Relaxed structures: Zr3S2Te4

In Zr3S2Te4, every Zr atom was replaced by Ti or Sn. Each began in the structure of Zr3S2Te4, and the atoms and the lattice relaxed within its symmetry.

Zr3S2Te4 (P3m1), relaxed in rev-vdW-DF2 (VASP):
{"group": "P3m1", "cell": {"a": 3.83, "c": 19.43}, "sites": [["S", "1a", 0, 0, 0.0593], ["S", "1a", 0, 0, 0.7352], ["Te", "1a", 0, 0, 0.4082], ["Te", "1c", "2/3", "1/3", 0.2165], ["Te", "1c", "2/3", "1/3", 0.5697], ["Te", "1c", "2/3", "1/3", 0.8939], ["Zr", "1b", "1/3", "2/3", 0.3126], ["Zr", "1b", "1/3", "2/3", 0.6683], ["Zr", "1b", "1/3", "2/3", 0.9926]]}

Ti3S2Te4 (P3m1), relaxed in rev-vdW-DF2 (VASP):
{"group": "P3m1", "cell": {"a": 3.62, "c": 19.186}, "sites": [["S", "1a", 0, 0, 0.0572], ["S", "1a", 0, 0, 0.7348], ["Te", "1a", 0, 0, 0.4022], ["Te", "1c", "2/3", "1/3", 0.216], ["Te", "1c", "2/3", "1/3", 0.5743], ["Te", "1c", "2/3", "1/3", 0.8966], ["Ti", "1b", "1/3", "2/3", 0.3094], ["Ti", "1b", "1/3", "2/3", 0.6717], ["Ti", "1b", "1/3", "2/3", 0.9941]]}

Sn3S2Te4 (P3m1), relaxed in rev-vdW-DF2 (VASP):
{"group": "P3m1", "cell": {"a": 3.991, "c": 18.474}, "sites": [["S", "1a", 0, 0, 0.0673], ["S", "1a", 0, 0, 0.7434], ["Sn", "1b", "1/3", "2/3", 0.3105], ["Sn", "1b", "1/3", "2/3", 0.6662], ["Sn", "1b", "1/3", "2/3", 0.9889], ["Te", "1a", 0, 0, 0.4145], ["Te", "1c", "2/3", "1/3", 0.2106], ["Te", "1c", "2/3", "1/3", 0.5642], ["Te", "1c", "2/3", "1/3", 0.8907]]}

Sn3S2Te4 (P3m1), held on the lattice of Zr3S2Te4, relaxed in r2SCAN+D3(BJ) (VASP):
{"group": "P3m1", "cell": {"a": 3.873, "c": 19.464}, "sites": [["S", "1a", 0, 0, 0.0621], ["S", "1a", 0, 0, 0.7396], ["Sn", "1b", "1/3", "2/3", 0.3097], ["Sn", "1b", "1/3", "2/3", 0.6668], ["Sn", "1b", "1/3", "2/3", 0.9887], ["Te", "1a", 0, 0, 0.405], ["Te", "1c", "2/3", "1/3", 0.2155], ["Te", "1c", "2/3", "1/3", 0.5732], ["Te", "1c", "2/3", "1/3", 0.8957]]}

Sn3S2Te4 (P3m1), held on the lattice of Zr3S2Te4, relaxed in rev-vdW-DF2 (VASP):
{"group": "P3m1", "cell": {"a": 3.83, "c": 19.429}, "sites": [["S", "1a", 0, 0, 0.0676], ["S", "1a", 0, 0, 0.7417], ["Sn", "1b", "1/3", "2/3", 0.3113], ["Sn", "1b", "1/3", "2/3", 0.6661], ["Sn", "1b", "1/3", "2/3", 0.9915], ["Te", "1a", 0, 0, 0.4136], ["Te", "1c", "2/3", "1/3", 0.211], ["Te", "1c", "2/3", "1/3", 0.5627], ["Te", "1c", "2/3", "1/3", 0.8908]]}
